Relaxed crystal structures

PrMgGe (I4/mmm), relaxed in r2SCAN:
{"group": "I4/mmm", "cell": {"a": 4.321, "c": 15.735}, "sites": [["Pr", "4e", 0, 0, 0.1672], ["Mg", "4c", 0, 0.5, 0], ["Ge", "4e", 0, 0, 0.3688]]}

PrMgGe (P4/nmm), relaxed in r2SCAN:
{"group": "P4/nmm", "origin": 2, "cell": {"a": 4.322, "c": 7.735}, "sites": [["Pr", "2c", 0.25, 0.25, 0.647], ["Mg", "2a", 0.75, 0.25, 0], ["Ge", "2c", 0.25, 0.25, 0.2314]]}
